FrRb2VTe4 (I-42m)

FrRb2VTe4 was derived from FrRb2TaTe4 (I-42m; itself a constructed crystal) by replacing Ta by V.

Method
The geometry is from HSE06 (VASP, 500 eV cutoff) under symmetry constraints. Values from r2SCAN (VASP) and the machine-learned potential PET-MAD-S 1.6 follow a separate relaxation.

Computing times, on virtual CPUs of a shared Intel Xeon server
Method | k-points | One run
HSE06 (VASP) | 2×2×2 | 6.5 min on 4 CPUs
r2SCAN (VASP) | 4×4×4 | 5.4 min on 2 CPUs
LAK (VASP) | 4×4×4 | 10 min on 1 CPU
DSH (VASP) | 2×2×2 | 17 min on 2 CPUs
PET-MAD-S 1.6 | n/a | under 1 s on 1 CPU
One run is the wall time to compute the 8-atom cell from scratch, at fixed geometry with those k-points, plus any analysis of its bands, orbitals and charges, which differs between methods. One run of DSH (VASP) leaves out the run for its permittivity. Semilocal runs correct the energies, forces and stresses of HSE06 (VASP) for a coarse k-mesh, and a single run's time leaves them out.

Spin-orbit coupling is left out of the properties listed below, though the crystal holds Te. The HSE06 k-mesh is coarse, which can put its gap about 0.05 eV off.

Structure
The crystal is tetragonal (I-42m). Its primitive cell in fractional coordinates:
a, b, c = 7.803, 7.803, 7.803 Å; α, β, γ = 111.06°, 111.06°, 106.34°
Rb 0.5 0 0.5
Rb 0 0.5 0.5
Te 0.509 0.509 0.3257
Te 0.491 0.8167 0
Te 0.1833 0.1833 0.6743
Te 0.8167 0.491 0
V 0.5 0.5 0
Fr 0 0 0

Properties
Property | Method and value
Band gap (eV) | HSE06 gives 1.57, r2SCAN gives 0.93
Formation energy (eV/atom) | HSE06 gives −0.820, r2SCAN gives −0.900, PET-MAD-S 1.6 gives −0.916
Volume per atom (Å³) | HSE06 gives 45.62, r2SCAN gives 45.09, PET-MAD-S 1.6 gives 44.92
Harmonic-mean electron mass (m_e) | HSE06 gives 1.028, r2SCAN gives 1.049
Harmonic-mean hole mass (m_e) | HSE06 gives 0.89, r2SCAN gives 0.86

In HSE06 the gap is direct; the valence edge is mainly Te p; the conduction edge is mainly V d. SOGGA11 in the program VASP disagrees on the harmonic-mean hole mass, giving 1.92 m_e. The hybrid DSH in the program VASP disagrees on the band gap, giving 2.55 eV.

Stability
At 0 K, PET-MAD-S 1.6 finds almost no stiffness against one strain.